Relaxed structures: R-3 YI3(0001) on P-3m1 CaMg2Bi2(0001)

3 cells of YI3(0001) on 7 of CaMg2Bi2(0001), with [01-10] along [5-4-10]; the film is strained by −3.7% and −3.7% in the plane and +2.1% along its normal. The learned potential PET-MAD placed the film on the substrate, for up to three pairs of terminations. DFT then relaxed up to 6 Å on each side of the interface, with the rest of the substrate held and the rest of the film rigid, and the same atoms of each slab alone.

The interface (42 Bi, 21 Ca, 54 I, 42 Mg and 18 Y atoms), relaxed in r2SCAN+rVV10:
177
Lattice="-2.367 12.2996 0 -9.4682 -8.1997 0 0 0 56" pbc="T T F"
Mg -9.469 -2.73 7.293
Mg -4.735 -2.73 7.293
Mg -7.102 1.37 7.293
Mg -2.368 1.37 7.293
Mg -9.469 5.47 7.293
Mg -4.735 5.47 7.293
Mg -2.368 9.57 7.293
Bi -9.467 -5.464 7.912
Bi -7.1 -1.364 7.912
Bi -2.366 -1.364 7.912
Bi -9.467 2.736 7.912
Bi -4.733 2.736 7.912
Bi -7.1 6.836 7.912
Bi -2.366 6.836 7.912
Ca -7.096 -4.098 9.881
Ca -9.463 0.002 9.881
Ca -4.729 0.002 9.881
Ca -11.83 4.101 9.881
Ca -7.096 4.101 9.881
Ca -2.362 4.101 9.881
Ca -4.729 8.201 9.881
Bi -9.468 -2.733 11.741
Bi -4.734 -2.733 11.741
Bi -7.101 1.367 11.741
Bi -2.367 1.367 11.741
Bi -9.468 5.467 11.741
Bi -4.734 5.466 11.741
Bi -2.367 9.566 11.741
Mg -9.468 -5.466 12.734
Mg -7.101 -1.367 12.734
Mg -2.367 -1.367 12.734
Mg -9.468 2.733 12.734
Mg -4.734 2.733 12.734
Mg -7.101 6.833 12.734
Mg -2.367 6.833 12.734
Mg -9.468 -2.733 14.703
Mg -4.734 -2.733 14.703
Mg -7.101 1.367 14.703
Mg -2.367 1.367 14.703
Mg -9.468 5.467 14.703
Mg -4.734 5.466 14.703
Mg -2.367 9.566 14.703
Bi -9.468 -5.466 15.696
Bi -7.101 -1.367 15.696
Bi -2.367 -1.367 15.696
Bi -9.468 2.733 15.696
Bi -4.734 2.733 15.696
Bi -7.101 6.833 15.696
Bi -2.367 6.833 15.696
Ca -7.101 -4.1 17.544
Ca -9.468 0 17.544
Ca -4.734 0 17.544
Ca 0 0 17.544
Ca -7.101 4.1 17.544
Ca -2.367 4.1 17.544
Ca -4.734 8.2 17.544
Bi -9.468 -2.733 19.391
Bi -4.734 -2.733 19.391
Bi -7.101 1.367 19.391
Bi -2.367 1.367 19.391
Bi -9.468 5.467 19.391
Bi -4.734 5.466 19.391
Bi -2.367 9.566 19.391
Mg -9.468 -5.466 20.384
Mg -7.101 -1.367 20.384
Mg -2.367 -1.367 20.384
Mg -9.468 2.733 20.384
Mg -4.734 2.733 20.384
Mg -7.101 6.833 20.384
Mg -2.367 6.833 20.384
Mg -9.468 -2.733 22.354
Mg -4.734 -2.733 22.354
Mg -7.101 1.367 22.354
Mg -2.367 1.367 22.354
Mg -9.468 5.467 22.354
Mg -4.734 5.466 22.354
Mg -2.367 9.566 22.354
Bi -2.367 -1.368 23.34
Bi -9.468 2.733 23.341
Bi -4.735 2.733 23.349
Bi -7.1 6.832 23.348
Bi -2.369 6.831 23.341
Bi -9.469 -5.469 23.354
Bi -7.103 -1.367 23.352
Ca -7.098 -4.106 25.184
Ca -9.485 0.008 25.184
Ca -4.726 -0.002 25.182
Ca -7.108 4.093 25.184
Ca -2.38 4.106 25.186
Ca -4.728 8.2 25.187
Ca -2.37 12.278 25.189
Bi -9.501 -2.73 27.117
Bi -4.725 -2.717 27.108
Bi -2.369 1.338 27.127
Bi -7.117 1.376 27.131
Bi -9.453 5.437 27.134
Bi -4.74 5.465 27.135
Bi -2.376 9.553 27.085
Mg -9.462 -5.477 27.761
Mg -7.109 -1.37 27.763
Mg -4.732 2.727 27.811
Mg -7.107 6.847 27.809
Mg -2.351 -1.39 27.901
Mg -9.498 2.701 27.894
Mg -2.388 6.846 27.903
I -1.789 -1.191 31.018
I -5.661 0.159 31.018
I -9.642 1.572 31.007
I -2.587 2.963 31.029
I -6.534 4.236 31.014
I -3.299 7.002 30.996
I -8.158 -6.646 31.189
I -4.94 -4.003 31.154
I -8.823 -2.538 31.192
Y -4.934 2.448 32.846
Y -2.544 9.288 32.841
Y -4.158 -1.665 32.874
Y -8.853 3.826 32.884
Y -1.764 5.171 32.896
Y -7.307 -4.398 32.981
I -3.33 0.627 34.629
I -7.294 1.961 34.645
I -11.249 3.344 34.649
I -4.169 4.741 34.639
I -4.902 8.808 34.626
I -9.703 -4.832 34.741
I -6.473 -2.098 34.727
I -10.453 -0.716 34.653
I -8.076 6.055 34.732
I -8.101 -6.655 38.13
I -4.938 -3.959 38.125
I -8.851 -2.562 38.127
I -1.749 -1.196 38.127
I -5.733 0.178 38.13
I -9.672 1.507 38.125
I -2.571 2.874 38.125
I -6.483 4.271 38.127
I -3.366 7.011 38.13
Y -7.298 -4.392 39.924
Y -8.088 -0.291 39.936
Y -0.986 1.075 39.936
Y -4.931 2.441 39.924
Y -5.72 6.542 39.936
Y -2.563 9.274 39.924
I -9.647 -4.864 41.734
I -6.53 -2.12 41.732
I -10.446 -0.723 41.735
I -3.345 0.644 41.735
I -7.28 1.97 41.734
I -11.264 3.346 41.732
I -4.163 4.713 41.732
I -8.079 6.11 41.735
I -4.913 8.803 41.734
I -8.087 -6.68 45.197
I -4.92 -3.933 45.194
I -8.882 -2.566 45.193
I -1.781 -1.2 45.193
I -5.72 0.153 45.197
I -9.654 1.534 45.194
I -2.553 2.9 45.194
I -6.515 4.267 45.193
I -3.353 6.986 45.197
Y -4.143 -1.666 46.989
Y -8.088 -0.299 46.983
Y -0.987 1.067 46.983
Y -8.877 3.801 46.989
Y -1.776 5.167 46.989
Y -5.721 6.534 46.983
I -9.674 -4.853 48.779
I -6.504 -2.104 48.785
I -10.441 -0.759 48.779
I -3.34 0.608 48.779
I -7.307 1.98 48.779
I -11.238 3.362 48.785
I -4.137 4.729 48.785
I -8.075 6.074 48.779
I -4.94 8.813 48.779

The strained slab of R-3 YI3(0001) alone (54 I and 18 Y atoms), relaxed in r2SCAN+rVV10:
72
Lattice="-2.367 12.2996 0 -9.4682 -8.1997 0 0 0 30.72" pbc="T T F"
I -8.09 -6.681 6.508
I -4.954 -3.945 6.508
I -8.892 -2.597 6.507
I -1.79 -1.231 6.507
I -5.723 0.152 6.508
I -9.688 1.522 6.508
I -2.587 2.888 6.508
I -6.524 4.236 6.507
I -3.356 6.985 6.508
Y -7.312 -4.407 8.306
Y -4.155 -1.673 8.297
Y -4.945 2.426 8.306
Y -8.889 3.793 8.297
Y -1.788 5.16 8.297
Y -2.578 9.259 8.306
I -9.678 -4.853 10.094
I -6.514 -2.135 10.094
I -10.474 -0.764 10.094
I -3.373 0.602 10.094
I -7.31 1.98 10.094
I -11.248 3.332 10.094
I -4.146 4.698 10.094
I -8.107 6.069 10.094
I -4.943 8.813 10.094
I -8.114 -6.669 13.557
I -4.952 -3.973 13.552
I -8.864 -2.576 13.554
I -1.763 -1.209 13.554
I -5.747 0.164 13.557
I -9.686 1.494 13.552
I -2.585 2.86 13.552
I -6.497 4.257 13.554
I -3.38 6.997 13.557
Y -7.312 -4.405 15.351
Y -8.101 -0.305 15.363
Y -1 1.062 15.363
Y -4.945 2.428 15.351
Y -5.734 6.528 15.363
Y -2.577 9.261 15.351
I -9.661 -4.877 17.161
I -6.544 -2.134 17.159
I -10.46 -0.736 17.162
I -3.359 0.63 17.162
I -7.294 1.956 17.161
I -11.278 3.332 17.159
I -4.177 4.699 17.159
I -8.093 6.097 17.162
I -4.927 8.789 17.161
I -8.101 -6.694 20.625
I -4.934 -3.946 20.621
I -8.896 -2.58 20.62
I -1.795 -1.213 20.62
I -5.734 0.139 20.625
I -9.668 1.52 20.621
I -2.567 2.887 20.621
I -6.529 4.253 20.62
I -3.367 6.972 20.625
Y -4.157 -1.679 22.416
Y -8.102 -0.313 22.41
Y -1.001 1.054 22.41
Y -8.891 3.787 22.416
Y -1.79 5.154 22.416
Y -5.735 6.52 22.41
I -9.688 -4.867 24.206
I -6.518 -2.118 24.213
I -10.456 -0.772 24.206
I -3.354 0.594 24.206
I -7.321 1.966 24.206
I -11.252 3.349 24.213
I -4.151 4.716 24.213
I -8.088 6.061 24.206
I -4.954 8.799 24.206
